Relaxed point defects in Sr4GeN4 (P21/c)

Each is one defect in a periodic cell, named by the atoms that it adds and removes. Nearby atoms may have rearranged, and its site needn't be the most stable one. Unless it was free, the lattice is the bulk crystal's, which may come from another functional.

One N vacancy (Ge8N31Sr32, net moment 1 μB), relaxed in r2SCAN:
71
Lattice="5.0913 0 -10.5124 9.7732 -6.4075 -0.0009 -19.5464 0 0.0019" pbc="T T T"
N -3.814 -1.604 -10.42
N 5.892 -1.67 -10.345
Sr 0.775 -1.641 -10.072
Ge 2.553 -5.526 -9.96
Ge 12.327 -5.449 -9.957
Sr -9.069 -1.657 -10.048
N 1.529 -4.018 -9.35
N -11.158 -0.17 -9.443
N -1.298 -0.224 -9.444
N -8.208 -3.968 -9.287
Sr -5.755 -2.66 -9.198
Sr 3.992 -2.733 -9.178
Sr -3.999 -5.927 -8.911
Sr 5.912 -5.886 -8.943
N 2.589 -0.441 -8.654
N -7.266 -0.483 -8.62
Sr -2.37 -2.294 -8.142
Sr 7.364 -2.256 -8.124
Sr 0.212 -5.469 -7.672
Sr 10.039 -5.454 -7.664
N 5.089 -3.675 -7.12
N -4.765 -3.622 -7.063
Sr -7.937 -2.677 -6.847
Sr 1.748 -2.693 -6.835
Sr 3.611 -5.851 -6.611
N -3.671 -0.73 -6.602
Sr -6.152 -5.904 -6.497
N -13.503 -0.789 -6.486
N -0.836 -3.43 -6.374
N -10.563 -3.418 -6.34
Ge 5.068 -2.286 -5.818
Ge -4.64 -2.159 -5.829
Sr -2.97 -4.824 -5.659
Sr 6.889 -4.842 -5.702
N 1.668 -4.802 -5.404
N -8.062 -4.775 -5.299
N 3.383 -1.677 -5.158
N -6.315 -1.527 -5.162
Sr -1.705 -1.537 -4.862
Sr -11.538 -1.556 -4.842
Ge 0.009 -4.154 -4.733
Ge -9.733 -4.136 -4.678
N 5.915 -3.029 -4.173
N -3.774 -2.808 -4.183
N -0.971 -5.614 -4.007
N 8.863 -5.628 -3.955
Sr -8.284 -0.508 -3.957
Sr 1.544 -0.531 -3.877
Sr -6.346 -3.594 -3.764
Sr 3.253 -3.715 -3.683
N 0.118 -2.722 -3.471
N -9.757 -2.716 -3.388
Sr -14.562 -1.017 -2.878
Sr -4.892 -0.888 -2.854
Sr -2.386 -4.176 -2.426
Sr -12.062 -4.133 -2.394
N 2.498 -5.96 -1.85
Sr -10.523 -0.503 -1.609
Sr -0.855 -0.55 -1.56
Sr -8.731 -3.671 -1.318
Sr 1.015 -3.739 -1.334
N -6.265 -2.47 -1.259
N 3.445 -2.393 -1.261
N -3.337 -6.299 -1.072
N 6.4 -6.189 -1.084
Ge -7.235 -0.963 -0.567
Ge -17.133 -0.934 -0.552
Sr -5.404 -4.805 -0.48
Sr 4.302 -4.765 -0.459
N -0.881 -4.862 -0.098
N -10.638 -4.815 -0.118
